Relaxed surfaces of Ti3C2Cd2 (R-3m)

Miller indices refer to the conventional cell with roughly a = 3.1 Å, c = 35.4 Å. A slab's termination, or an adsorbate's site, needn't be the most stable one. Unless it was free, the lattice is the bulk crystal's, which may come from another functional.

A (0001) slab (2 C, 2 Cd and 3 Ti atoms), relaxed in r2SCAN:
7
Lattice="3.1001 0 0 -1.5501 2.6848 0 0 0 24.2518" pbc="T T F"
Cd 0 0 7.342
Ti 1.55 0.895 9.791
C 0 1.79 10.823
Ti 0 0 12.126
C 1.55 0.895 13.428
Ti 0 1.79 14.461
Cd 0 0 16.91

A (01-15) slab (10 C, 10 Cd and 15 Ti atoms), relaxed in r2SCAN:
35
Lattice="3.1001 0 0 1.5501 12.8912 0 0 0 26.5047" pbc="T T F"
Cd 1.55 1.632 7.459
Ti 1.55 11.95 7.545
C 3.1 10.695 7.821
Ti 1.55 9.204 8.389
C 3.1 7.701 8.594
Cd 3.1 3.825 8.926
Ti 1.55 6.439 9.062
Ti 3.1 11.097 9.94
Cd 3.1 0.766 10.01
C 1.55 9.777 10.397
Ti 3.1 8.273 10.772
C 1.55 6.734 11.115
Cd 1.55 2.867 11.507
Ti 3.1 5.45 11.553
Ti 1.55 10.134 12.434
Cd 3.1 12.696 12.504
C 3.1 8.835 12.903
Ti 1.55 7.3 13.252
C 3.1 5.764 13.602
Cd 3.1 1.904 14.001
Ti 1.55 4.465 14.07
Ti 3.1 9.149 14.952
Cd 1.55 11.733 14.998
C 1.55 7.866 15.389
Ti 3.1 6.326 15.733
C 1.55 4.823 16.107
Cd 1.55 0.942 16.495
Ti 3.1 3.503 16.565
Ti 1.55 8.161 17.442
Cd 3.1 10.774 17.579
C 3.1 6.899 17.911
Ti 1.55 5.395 18.116
C 3.1 3.904 18.684
Cd 3.1 0.076 19.045
Ti 1.55 2.649 18.959

A (01-18) slab (10 C, 10 Cd and 15 Ti atoms), relaxed in r2SCAN:
35
Lattice="3.1001 0 0 0 14.0505 0 0 0 24.6368" pbc="T T F"
Ti 0 8.702 7.499
Cd 1.55 0.375 7.582
C 1.55 7.413 7.569
Cd 1.55 11.304 7.684
C 1.55 4.324 7.798
Ti 0 5.843 7.861
Ti 0 3.001 8.033
Ti 1.55 7.435 9.721
Cd 0 13.044 9.834
C 0 6.051 9.939
Ti 1.55 4.501 10.042
C 0 2.917 10.11
Cd 0 9.966 10.171
Ti 1.55 1.58 10.339
Ti 0 6.042 12.007
Cd 1.55 11.691 12.135
C 1.55 4.68 12.238
Ti 0 3.106 12.318
C 1.55 1.533 12.399
Cd 1.55 8.572 12.502
Ti 0 0.171 12.63
Ti 1.55 4.632 14.298
C 0 3.295 14.527
Cd 0 10.297 14.466
Ti 1.55 1.712 14.595
C 0 0.161 14.698
Cd 0 7.219 14.802
Ti 1.55 12.828 14.916
Ti 0 3.212 16.603
Ti 0 0.369 16.776
C 1.55 1.889 16.839
Cd 1.55 8.96 16.952
Cd 1.55 5.837 17.055
Ti 0 11.561 17.137
C 1.55 12.85 17.068

A (0 1 -1 11) slab (10 C, 10 Cd and 15 Ti atoms), relaxed in r2SCAN:
35
Lattice="3.1001 0 0 1.5501 15.5906 0 0 0 24.8949" pbc="T T F"
Cd 1.55 8.917 7.411
Ti 3.1 11.406 8.194
C 1.55 12.74 8.164
C 3.1 0.229 8.41
Ti 1.55 1.512 8.534
Ti 3.1 14.231 8.46
Cd 3.1 4.046 9.026
Cd 3.1 7.087 9.357
C 3.1 10.982 10.232
Ti 1.55 9.626 10.268
Ti 1.55 12.564 10.411
C 3.1 14.113 10.547
Ti 1.55 15.512 10.54
Cd 1.55 2.342 11.366
Cd 1.55 5.453 11.401
Ti 3.1 7.885 12.313
C 1.55 9.269 12.289
Ti 3.1 10.839 12.447
C 1.55 12.408 12.606
Ti 3.1 13.792 12.582
Cd 3.1 0.634 13.494
Cd 3.1 3.744 13.529
C 3.1 7.565 14.348
Ti 1.55 6.165 14.355
Ti 1.55 9.113 14.484
Ti 1.55 12.052 14.626
C 3.1 10.696 14.663
Cd 3.101 14.591 15.538
Cd 1.55 2.041 15.869
Ti 3.1 4.574 16.361
Ti 3.1 7.446 16.435
C 1.55 5.857 16.485
C 1.55 8.937 16.731
Ti 3.1 10.272 16.701
Cd 1.55 12.76 17.484

A (11-29) slab (16 C, 16 Cd and 24 Ti atoms), relaxed in r2SCAN:
56
Lattice="5.3696 0 0 -0.8949 12.9531 0 0 0 26.5065" pbc="T T F"
Ti -0.31 8.914 7.492
C 3.472 9.949 7.765
Cd 4.357 6.126 8.092
Ti 1.779 11.143 8.356
Cd -0.033 3.383 8.578
C 0.106 12.421 8.687
Ti 2.668 8.455 8.868
Ti 4.759 0.489 9.062
C 0.862 9.481 9.12
Cd 1.71 5.669 9.322
Ti 4.473 10.698 9.631
Cd 2.679 2.779 9.653
C 2.724 11.936 10.009
Ti -0.014 7.965 10.258
Ti 0.931 12.902 10.448
C 3.569 8.942 10.651
Cd 4.373 5.142 10.963
Ti 1.791 10.153 11.074
Cd 0.068 2.224 11.389
C 0.009 11.362 11.534
Ti 2.67 7.421 11.721
Ti 3.598 12.35 11.89
C 0.882 8.389 12.079
Cd 1.722 4.597 12.271
Ti 4.474 9.607 12.525
Cd 2.748 1.709 12.723
C 2.695 10.825 12.984
Ti -0.007 6.881 13.176
Ti 0.902 11.791 13.33
C 3.569 7.847 13.522
Cd 4.411 4.01 13.784
Ti 1.791 9.066 13.981
Cd 0.068 1.122 14.236
C 0.013 10.283 14.428
Ti 2.667 6.322 14.617
Ti 3.595 11.251 14.785
C 0.886 7.31 14.973
Cd 1.722 3.495 15.118
Ti 4.474 8.519 15.432
Cd 2.786 0.577 15.544
C 2.695 9.73 15.855
Ti -0.037 5.77 16.058
Ti 0.909 10.708 16.249
C 3.541 6.737 16.498
Cd 4.481 2.94 16.853
Ti 1.792 7.974 16.875
Cd 0.079 0.05 17.185
Ti 2.4 5.23 17.445
C 0.033 9.191 17.387
Ti 3.596 10.217 17.639
C 0.789 6.251 17.819
Cd 1.823 2.336 17.928
Ti 4.485 7.529 18.151
Cd 1.907 12.546 18.415
C 2.793 8.723 18.742
Ti 1.205 9.759 19.015

A (10-14) slab (16 C, 16 Cd and 24 Ti atoms), relaxed in r2SCAN:
56
Lattice="6.2002 0 0 0 12.6085 0 0 0 24.9972" pbc="T T F"
Ti 0 0.089 7.556
Ti 1.52 2.738 7.76
Ti 4.68 2.738 7.76
C 1.406 11.753 8.548
C 4.794 11.753 8.548
C 3.1 1.951 8.64
Cd 3.1 8.016 8.646
C 0 1.806 8.708
Cd 1.551 5.488 8.677
Cd 4.649 5.488 8.677
Cd 0 7.981 8.681
Ti 3.1 11.03 9.398
Ti 0 10.92 9.701
Ti 1.543 0.849 9.927
Ti 4.657 0.849 9.927
Ti 0 3.34 10.177
Ti 3.1 3.365 10.179
C 3.1 12.403 11.039
Cd 1.582 8.806 11.115
Cd 4.618 8.806 11.115
C 0 12.426 11.131
C 1.554 2.559 11.318
C 4.647 2.559 11.318
Cd 0 6.15 11.334
Cd 3.1 6.155 11.362
Ti 1.564 11.641 12.213
Ti 4.637 11.641 12.213
Ti 0 1.524 12.515
Ti 3.1 1.525 12.482
Ti 1.537 4.017 12.784
Ti 4.664 4.017 12.784
Cd 0 9.503 13.635
C 1.547 0.49 13.679
C 4.654 0.49 13.679
Cd 3.1 9.507 13.663
C 3.1 3.231 13.866
Cd 1.518 6.852 13.882
Cd 4.682 6.852 13.882
C 0 3.254 13.958
Ti 0 12.293 14.819
Ti 3.1 12.318 14.82
Ti 1.557 2.2 15.07
Ti 4.643 2.2 15.07
Ti 3.1 4.737 15.296
Ti 0 4.628 15.599
C 3.1 1.243 16.289
Cd 3.1 7.677 16.316
Cd 1.549 10.17 16.32
Cd 4.651 10.17 16.32
C 0 1.098 16.357
C 1.694 3.904 16.449
C 4.506 3.904 16.449
Cd 0 7.641 16.351
Ti 1.58 0.311 17.237
Ti 4.62 0.311 17.237
Ti 3.1 2.96 17.441

A (11-26) slab (14 C, 14 Cd and 21 Ti atoms), relaxed in r2SCAN with the first 18 atoms held:
49
Lattice="5.3696 0 0 1.7899 12.4808 0 0 0 25.4761" pbc="T T F"
Ti 5.37 7.135 10.958
Cd 2.685 1.931 11.224
C 3.58 8.144 11.217
Ti 1.79 9.401 11.539
Cd 4.475 4.389 11.854
C 5.37 10.657 11.861
Ti 3.58 11.666 12.12
Ti 2.685 6.75 12.46
Cd 5.37 1.546 12.726
C 6.264 7.759 12.719
Ti 4.475 9.016 13.041
Cd 1.79 4.004 13.356
C 2.685 10.272 13.363
Ti 6.264 11.281 13.622
Ti 5.37 6.365 13.961
Cd 2.685 1.161 14.227
C 3.58 7.374 14.22
Ti 1.79 8.631 14.542
Cd 1.61 5.451 7.525
Ti 5.129 7.852 8.04
Cd 2.772 2.727 8.295
C 3.485 8.855 8.261
Ti 1.785 10.103 8.722
Cd 4.387 5.115 8.811
C 5.477 11.394 8.919
Ti 3.855 12.438 9.143
Cd 5.429 2.326 9.519
Ti 2.67 7.486 9.474
C 6.236 8.531 9.666
Ti 4.474 9.783 10.038
C 2.722 11.062 10.286
Cd 1.716 4.762 10.506
Ti 6.294 12.077 10.615
C 5.372 9.878 14.839
Cd 4.4 3.544 14.936
Ti 3.587 10.89 15.125
Ti 2.663 5.962 15.476
Cd 5.454 0.798 15.824
C 6.235 6.985 15.79
Ti 4.478 8.246 16.042
Cd 1.696 3.257 16.346
C 2.716 9.51 16.427
Ti 6.273 10.559 16.559
Ti 5.139 5.598 16.876
Cd 2.805 0.492 17.102
C 3.499 6.617 17.169
Ti 1.805 7.941 17.362
C 5.482 9.186 17.82
Ti 3.9 10.256 17.983
